Relaxed crystal structures

La4Ni3Rh (Pmm2), relaxed in r2SCAN:
{"group": "Pmm2", "cell": {"a": 3.87, "b": 4.323, "c": 10.983}, "sites": [["La", "1a", 0, 0, 0], ["La", "1b", 0, 0.5, 0.2687], ["La", "1c", 0.5, 0, 0.5021], ["La", "1d", 0.5, 0.5, 0.7697], ["Ni", "1a", 0, 0, 0.7044], ["Ni", "1b", 0, 0.5, 0.5651], ["Ni", "1c", 0.5, 0, 0.2191], ["Rh", "1d", 0.5, 0.5, 0.0483]]}

La4Ni3Rh (Pmm2), relaxed in MS2:
{"group": "Pmm2", "cell": {"a": 3.853, "b": 4.294, "c": 10.761}, "sites": [["La", "1a", 0, 0, 0], ["La", "1b", 0, 0.5, 0.2715], ["La", "1c", 0.5, 0, 0.5015], ["La", "1d", 0.5, 0.5, 0.7712], ["Ni", "1a", 0, 0, 0.7049], ["Ni", "1b", 0, 0.5, 0.5653], ["Ni", "1c", 0.5, 0, 0.2184], ["Rh", "1d", 0.5, 0.5, 0.0506]]}

La32Ni24Rh8H (Fmm2), no spin, relaxed in r2SCAN:
{"group": "Fmm2", "cell": {"a": 15.521, "b": 17.044, "c": 22.324}, "sites": [["La", "16e", 0.1253, 0.1257, 0], ["La", "16e", 0.3749, 0.1256, 0.0011], ["La", "8d", 0.1223, 0, 0.1342], ["La", "8d", 0.3749, 0, 0.1343], ["La", "16e", 0.1249, 0.2495, 0.1347], ["La", "8c", 0, 0.1189, 0.2508], ["La", "8c", 0, 0.3743, 0.251], ["La", "16e", 0.2525, 0.1258, 0.2513], ["La", "4a", 0, 0, 0.3888], ["La", "4a", 0, 0, 0.8849], ["La", "8d", 0.2523, 0, 0.3865], ["La", "8c", 0, 0.2488, 0.3841], ["La", "8b", 0.25, 0.25, 0.3852], ["Ni", "16e", 0.1262, 0.1251, 0.3526], ["Ni", "16e", 0.3753, 0.1255, 0.353], ["Ni", "8d", 0.1329, 0, 0.2915], ["Ni", "8d", 0.3754, 0, 0.2825], ["Ni", "16e", 0.1251, 0.2492, 0.2829], ["Ni", "8c", 0, 0.1293, 0.1039], ["Ni", "8c", 0, 0.3747, 0.1099], ["Ni", "16e", 0.25, 0.1253, 0.1097], ["Rh", "4a", 0, 0, 0.0235], ["Rh", "4a", 0, 0, 0.525], ["Rh", "8d", 0.251, 0, 0.0246], ["Rh", "8c", 0, 0.2519, 0.0228], ["Rh", "8b", 0.25, 0.25, 0.025], ["H", "4a", 0, 0, 0.1977]]}

La16CoNi11Rh4 (Fmm2), no spin, relaxed in r2SCAN:
{"group": "Fmm2", "cell": {"a": 15.51, "b": 17.014, "c": 22.194}, "sites": [["La", "16e", 0.1258, 0.1245, 0.0002], ["La", "16e", 0.3757, 0.1259, 0], ["La", "8d", 0.1259, 0, 0.1351], ["La", "8d", 0.3759, 0, 0.1336], ["La", "16e", 0.1251, 0.2493, 0.1358], ["La", "8c", 0, 0.1187, 0.2513], ["La", "8c", 0, 0.3749, 0.2509], ["La", "16e", 0.2475, 0.1214, 0.251], ["La", "4a", 0, 0, 0.3834], ["La", "4a", 0, 0, 0.8852], ["La", "8d", 0.2478, 0, 0.3841], ["La", "8c", 0, 0.2507, 0.3842], ["La", "8b", 0.25, 0.25, 0.3841], ["Ni", "16e", 0.1244, 0.1252, 0.3535], ["Ni", "16e", 0.3746, 0.1248, 0.3526], ["Co", "8d", 0.1278, 0, 0.277], ["Ni", "8d", 0.3768, 0, 0.2829], ["Ni", "16e", 0.125, 0.2503, 0.2828], ["Ni", "8c", 0, 0.1249, 0.1081], ["Ni", "8c", 0, 0.3739, 0.1104], ["Ni", "16e", 0.251, 0.1255, 0.1091], ["Rh", "4a", 0, 0, 0.0237], ["Rh", "4a", 0, 0, 0.5247], ["Rh", "8d", 0.2516, 0, 0.0242], ["Rh", "8c", 0, 0.2494, 0.025], ["Rh", "8b", 0.25, 0.25, 0.0248]]}

La32Co2Ni22Rh8C (Fmm2), no spin, relaxed in r2SCAN:
{"group": "Fmm2", "cell": {"a": 15.494, "b": 17.505, "c": 21.743}, "sites": [["La", "16e", 0.1264, 0.1217, 0], ["La", "16e", 0.3758, 0.122, -0.0035], ["La", "8d", 0.1164, 0, 0.1414], ["La", "8d", 0.3728, 0, 0.1339], ["La", "16e", 0.1275, 0.254, 0.1294], ["La", "8c", 0, 0.1477, 0.2474], ["La", "8c", 0, 0.378, 0.2497], ["La", "16e", 0.2482, 0.1251, 0.2483], ["La", "4a", 0, 0, 0.3763], ["La", "4a", 0, 0, 0.8844], ["La", "8d", 0.2479, 0, 0.3807], ["La", "8c", 0, 0.2529, 0.3877], ["La", "8b", 0.25, 0.25, 0.386], ["Ni", "16e", 0.1271, 0.1244, 0.3482], ["Ni", "16e", 0.3747, 0.1231, 0.3507], ["Co", "8d", 0.1086, 0, 0.2733], ["Ni", "8d", 0.375, 0, 0.2806], ["Ni", "16e", 0.13, 0.255, 0.2839], ["Ni", "8c", 0, 0.1322, 0.1051], ["Ni", "8c", 0, 0.3768, 0.1081], ["Ni", "16e", 0.2482, 0.1237, 0.1078], ["Rh", "4a", 0, 0, 0.0256], ["Rh", "4a", 0, 0, 0.525], ["Rh", "8d", 0.2526, 0, 0.0227], ["Rh", "8c", 0, 0.2523, 0.0199], ["Rh", "8b", 0.25, 0.25, 0.0209], ["C", "4a", 0, 0, 0.2477]]}
